Relaxed structures: GaAs/In0.1875Al0.0625Ga0.75As0.25P0.75 on GaAs(001)

Each layer is strained to the substrate's lattice, and an alloy is one quasirandom cell.

Bulk In0.1875Al0.0625Ga0.75As0.25P0.75, strained in its (001) plane (1 Al, 4 As, 12 Ga, 3 In and 12 P atoms), relaxed in r2SCAN+rVV10:
32
Lattice="7.9917 0 0 0 7.9917 0 0 0 10.9964" pbc="T T T"
Ga 4.002 3.999 0.679
In 3.995 7.985 0.674
Ga 7.987 3.996 0.766
In 0.003 7.989 0.764
P 2.005 4 2.053
P 5.987 4.002 2.051
P 2.026 7.983 2.249
P 5.967 7.984 2.245
Ga 2.031 2.046 3.439
Ga 5.96 2.053 3.431
Ga 1.992 5.942 3.476
Ga 5.997 5.937 3.465
P 4 2.115 4.745
P 4 5.878 4.746
As 7.985 2.016 4.826
P 7.982 5.972 4.825
In 4.035 0.001 6.125
Ga 3.998 3.998 6.154
Ga 7.989 4.038 6.211
Ga 7.948 7.947 6.194
P 2.019 4.006 7.495
P 5.972 4.007 7.499
As 1.93 7.985 7.631
P 6.061 7.989 7.634
Ga 2.031 2.095 8.904
Ga 5.968 2.054 8.872
Ga 2.037 5.9 8.92
Al 5.956 5.949 8.881
P 4.005 2.098 10.235
P 4.005 5.889 10.238
As 7.988 2.105 10.26
As 7.983 5.883 10.255

A superlattice of the two layers (1 Al, 29 As, 42 Ga, 5 In and 19 P atoms), relaxed in r2SCAN:
96
Lattice="7.9917 0 0 0 7.9917 0 0 0 33.4488" pbc="T T T"
Ga 0.001 4.044 0.732
Ga 3.996 3.999 0.709
Ga 0.002 7.941 0.687
Ga 3.995 7.988 0.677
As 2.004 4.005 2.126
As 5.989 4.005 2.125
As 2.001 7.981 2.101
As 5.992 7.981 2.098
Ga 1.996 1.993 3.512
Ga 5.997 1.993 3.51
Ga 2.007 5.997 3.533
Ga 5.986 5.997 3.531
As 0 1.996 4.927
As 3.997 1.995 4.924
As 0 5.995 4.932
As 3.997 5.996 4.948
Ga 0 0.001 6.34
Ga 3.996 0.005 6.345
Ga 0 3.995 6.342
Ga 3.996 3.99 6.346
As 1.997 0.002 7.751
As 5.995 0.002 7.751
As 1.997 3.994 7.761
As 5.995 3.994 7.761
Ga 1.997 1.991 9.169
Ga 5.995 1.991 9.169
Ga 1.998 6 9.167
Ga 5.994 6 9.167
As 0 1.984 10.581
As 3.996 1.985 10.579
As 0 6.007 10.581
As 3.996 6.006 10.579
Ga -0.001 0.001 12.02
Ga 3.996 0 12.016
Ga 0 3.994 11.965
Ga 3.996 3.995 11.965
As 2 0.001 13.441
As 5.991 0.001 13.444
As 1.998 3.994 13.365
As 5.993 3.993 13.366
Ga 2.001 2.033 14.82
Ga 5.989 2.034 14.823
Ga 1.997 5.958 14.812
Ga 5.994 5.957 14.814
As 0.001 2.08 16.219
As 3.993 2.086 16.236
As 0.001 5.913 16.216
As 3.993 5.901 16.214
Ga 0.002 3.997 17.712
Ga 3.99 4.006 17.743
In 7.991 0 17.762
In 3.994 7.977 17.753
P 1.978 4.005 19.073
P 6.01 4.005 19.054
P 2 7.983 19.282
P 5.988 7.983 19.28
Ga 2.015 2.049 20.466
Ga 5.975 2.059 20.45
Ga 1.975 5.944 20.503
Ga 6.009 5.933 20.488
P 4.001 2.118 21.754
P 3.999 5.876 21.758
As 7.983 2.018 21.865
P 7.979 5.969 21.864
In 4.032 0.001 23.144
Ga 3.998 3.998 23.172
Ga 7.987 4.038 23.246
Ga 7.945 7.945 23.228
P 2.02 4.005 24.521
P 5.969 4.007 24.525
As 1.93 7.985 24.661
P 6.059 7.988 24.662
Ga 2.031 2.099 25.935
Ga 5.97 2.056 25.898
Ga 2.037 5.896 25.948
Al 5.959 5.946 25.908
P 4.008 2.101 27.256
As 7.987 2.116 27.296
P 4.008 5.888 27.258
As 7.982 5.872 27.293
Ga 4.007 4 28.693
In 3.996 7.985 28.681
Ga 7.984 3.996 28.824
In 0.004 7.99 28.778
P 2.033 4 30.087
P 5.961 4.001 30.104
P 5.964 7.986 30.25
P 2.032 7.986 30.251
Ga 2.058 2.034 31.461
Ga 5.935 2.03 31.466
Ga 2.019 5.958 31.488
Ga 5.975 5.962 31.495
As 0.002 2.021 32.805
P 3.995 2.018 32.833
P 0.002 5.968 32.795
P 3.995 5.972 32.829
